Relaxed point defects in YAl3O6 (C2/c)

Each is one defect in a periodic cell, named by the atoms that it adds and removes. Nearby atoms may have rearranged, and its site needn't be the most stable one. Unless it was free, the lattice is the bulk crystal's, which may come from another functional.

One interstitial Cl atom (Al24ClO48Y8, charge -1), loosely relaxed in r2SCAN:
81
Lattice="-7.8533 0 -6.0868 1.9041 -8.5236 -4.8953 -1.9041 -8.5236 4.8953" pbc="T T T"
Y -6.429 -6.965 -9.694
O -6.148 -10.264 -9.612
Al -4.536 -9.324 -9.224
O -5.525 -8.606 -8.022
O -6.14 -12.114 -7.823
O -5.96 -6.141 -7.58
Y -7.257 -10.063 -7.398
Al -7.357 -13.573 -7.269
Al -7.355 -4.981 -7.296
Al -4.496 -11.995 -7.136
Al -2.487 -9.259 -6.732
Al -5.312 -7.512 -6.729
O -3.875 -10.521 -6.438
O -3.665 -7.747 -6.173
O -4.193 -4.666 -5.885
O -4.253 -13.139 -5.843
O -6.511 -8.147 -5.635
O -7.059 -13.565 -5.372
O -7.071 -5.063 -5.37
Cl -5.878 -2.588 -5.422
O 0.536 -8.828 -5.296
O -6.882 -10.794 -5.226
Al -8.278 -12.019 -4.879
Y -8.3 -6.974 -4.87
O -2.165 -9.273 -4.812
Al -5.439 -13.665 -4.7
Al -5.422 -5.151 -4.71
O -1.952 -6.577 -4.578
Al -6.262 -9.386 -4.406
Al -3.361 -7.789 -4.288
Y -3.386 -2.688 -4.316
Y -3.34 -11.209 -4.248
Al -0.534 -9.494 -4.088
O -4.825 -15.103 -3.963
O -4.773 -6.597 -3.993
Al -1.359 -5.098 -3.895
O -4.613 -9.27 -3.784
O -4.713 -0.711 -3.728
O -5.172 -12.506 -3.425
O -0.548 -11.098 -3.344
O -5.167 -4.099 -3.311
O -7.473 -8.899 -3.235
O 0.224 -5.006 -3.15
O -7.986 -12.032 -3.015
O -2.597 -13.057 -2.754
O -0.298 -8.328 -2.771
O -2.567 -4.523 -2.79
O -7.888 -6.279 -2.716
O -3.139 -16.289 -2.364
Al -6.353 -11.947 -2.273
O -3.107 -7.767 -2.347
O -2.992 -1.961 -2.155
O -2.881 -10.414 -2.121
Al -7.257 -7.709 -1.952
Al -4.296 -9.265 -1.85
Y -4.371 -5.843 -1.851
Y -4.32 -14.33 -1.839
Al -1.543 -16.174 -1.663
Al -1.49 -7.688 -1.664
O -5.5 -10.567 -1.625
Al -2.27 -11.892 -1.46
Al -2.371 -3.42 -1.449
O -5.62 -7.808 -1.311
O -0.902 -6.214 -0.952
O -0.917 -14.748 -0.894
O -8.489 -8.231 -0.824
O -0.701 -12.049 -0.687
O -0.77 -3.493 -0.662
O -3.572 -4.09 -0.385
O -3.486 -12.491 -0.326
O -1.238 -8.792 -0.314
O -4.08 -9.268 0.12
O -3.934 -6.607 0.319
Al -5.352 -7.801 0.623
Al -2.459 -9.377 0.785
Al -3.331 -5.137 1.009
Al -0.779 -3.483 1.292
O -1.86 -10.826 1.537
O -1.727 -5.075 1.739
O -2.225 -8.243 2.125
Y -1.501 -10.028 3.646

One interstitial Cl atom (Al24ClO48Y8, charge +1), loosely relaxed in r2SCAN:
81
Lattice="-7.8533 0 -6.0868 1.9041 -8.5236 -4.8953 -1.9041 -8.5236 4.8953" pbc="T T T"
Y -6.414 -6.965 -9.76
O -5.591 -8.784 -8.209
O -6.11 -12.018 -7.806
O -5.943 -6.186 -7.617
Al -7.37 -13.506 -7.261
Y -7.313 -10.104 -7.319
Al -7.295 -4.944 -7.344
Al -4.506 -11.9 -7.128
Al -5.35 -7.648 -6.887
Al -2.492 -9.25 -6.71
O -3.907 -10.439 -6.425
O -3.731 -7.75 -6.211
O -4.258 -13.039 -5.809
O -6.554 -8.242 -5.768
O -4.259 -4.486 -5.816
O -7.084 -13.524 -5.367
O -7.102 -5.029 -5.397
O 0.623 -8.877 -5.329
O -6.904 -10.84 -5.152
O -6.907 -2.332 -5.162
Al -8.32 -12.026 -4.864
O -2.2 -9.259 -4.806
Al -8.31 -3.532 -4.846
Al -5.465 -13.629 -4.69
Y -8.22 -6.98 -4.73
Al -5.473 -5.087 -4.735
O -2.068 -6.51 -4.592
Al -6.305 -9.379 -4.447
Al -6.314 -0.869 -4.431
Y -3.494 -11.173 -4.25
Al -3.449 -7.766 -4.318
Y -3.448 -2.675 -4.268
Al -0.558 -9.448 -4.188
O -4.879 -15.096 -3.963
O -4.885 -6.556 -4.012
O -4.701 -9.26 -3.771
Al -1.434 -5.089 -3.808
O -4.692 -0.743 -3.76
Al -1.422 -13.39 -3.688
O -5.222 -12.493 -3.369
O 0.06 -10.856 -3.379
O -5.228 -3.992 -3.368
O -7.483 -8.759 -3.313
O 0.205 -4.987 -3.154
O -8.024 -12.013 -2.923
O -0.295 -8.292 -2.9
O -7.835 -6.194 -2.664
O -2.667 -12.969 -2.6
O -2.639 -4.565 -2.65
O -3.176 -7.796 -2.453
Y -9.255 -10.073 -2.417
O -3.168 -16.293 -2.335
Al -6.402 -11.883 -2.252
O -3.007 -1.945 -2.151
O -3.014 -10.411 -2.112
Al -7.241 -7.664 -1.945
Y -4.484 -5.776 -1.933
Y -4.398 -14.31 -1.825
Al -4.412 -9.222 -1.838
Al -1.543 -7.899 -1.808
Al -1.526 -16.186 -1.689
O -5.808 -10.422 -1.519
Al -2.397 -3.374 -1.372
Al -2.396 -11.822 -1.306
O -5.613 -7.728 -1.285
O -0.728 -6.405 -1.096
O -0.9 -14.762 -0.904
O -8.458 -8.266 -0.867
O -0.756 -12.018 -0.684
O -0.764 -3.576 -0.709
O -1.277 -8.969 -0.441
Cl -2.422 -6.371 -0.304
O -3.579 -12.4 -0.17
O -3.588 -3.796 -0.161
O -4.098 -9.177 0.114
O -4.136 -6.357 0.508
Al -5.419 -7.805 0.662
Al -2.466 -9.383 0.775
O -1.856 -10.809 1.559
O -1.689 -4.951 1.854
O -2.222 -8.191 2.052

One interstitial Cl atom (Al24ClO48Y8, atomic moments summing to 0.9 μB), relaxed in r2SCAN:
81
Lattice="-7.8533 0 -6.0868 1.9041 -8.5236 -4.8953 -1.9041 -8.5236 4.8953" pbc="T T T"
Y -6.426 -6.951 -9.749
O -5.589 -8.753 -8.232
O -6.113 -12.012 -7.826
O -5.756 -6.105 -7.647
Y -7.318 -10.083 -7.355
Al -7.221 -4.953 -7.356
Al -7.381 -13.512 -7.292
Al -4.526 -11.909 -7.108
Al -5.303 -7.619 -6.911
Al -2.503 -9.27 -6.686
O -3.924 -10.45 -6.398
O -3.716 -7.76 -6.179
O -4.311 -13.053 -5.793
O -6.5 -8.224 -5.786
O -4.246 -4.482 -5.774
O -7.096 -13.516 -5.398
O -7.067 -5.007 -5.384
O 0.615 -8.887 -5.337
O -6.889 -10.826 -5.18
O -6.915 -2.323 -5.179
Al -8.308 -12.006 -4.891
Al -8.312 -3.54 -4.859
O -2.211 -9.281 -4.793
Y -8.22 -6.97 -4.828
Al -5.508 -13.656 -4.667
Al -5.454 -5.093 -4.684
O -2.041 -6.512 -4.585
Al -6.286 -9.367 -4.47
Al -6.321 -0.859 -4.458
Al -3.433 -7.765 -4.285
Y -3.495 -11.194 -4.221
Al -0.567 -9.46 -4.199
Y -3.445 -2.684 -4.248
O -4.863 -6.559 -3.968
O -5.054 -15.17 -3.932
O -4.699 -9.264 -3.751
Al -1.417 -5.082 -3.806
Al -1.485 -13.497 -3.72
O -4.711 -0.768 -3.748
O 0.071 -10.859 -3.402
O -7.492 -8.768 -3.352
O -5.223 -12.524 -3.346
O -5.225 -3.983 -3.331
O 0.236 -4.948 -3.184
O -8.005 -11.984 -2.933
O -0.308 -8.322 -2.914
O -7.855 -6.195 -2.713
O -2.63 -4.571 -2.652
O -2.652 -12.953 -2.579
Y -9.269 -10.07 -2.434
O -3.138 -7.803 -2.435
O -3.195 -16.328 -2.306
Al -6.394 -11.894 -2.224
O -3.03 -10.418 -2.089
O -3.017 -1.97 -2.124
Al -7.263 -7.661 -1.997
Y -4.497 -5.784 -1.851
Y -4.385 -14.325 -1.83
Al -4.405 -9.214 -1.822
Al -1.476 -7.783 -1.773
Al -1.541 -16.194 -1.686
O -5.802 -10.43 -1.502
Al -2.397 -3.404 -1.353
Al -2.392 -11.817 -1.293
O -5.65 -7.747 -1.298
O -0.358 -6.483 -1.173
O -0.92 -14.764 -0.905
O -8.471 -8.272 -0.907
O -0.748 -11.996 -0.698
O -0.75 -3.589 -0.722
O -1.252 -8.926 -0.432
Cl -2.424 -6.37 -0.302
O -3.573 -12.391 -0.156
O -3.612 -3.828 -0.165
O -4.113 -9.165 0.126
O -4.496 -6.276 0.574
Al -5.493 -7.799 0.674
Al -2.466 -9.348 0.756
O -1.845 -10.782 1.529
O -1.727 -4.95 1.841
O -2.233 -8.179 2.054
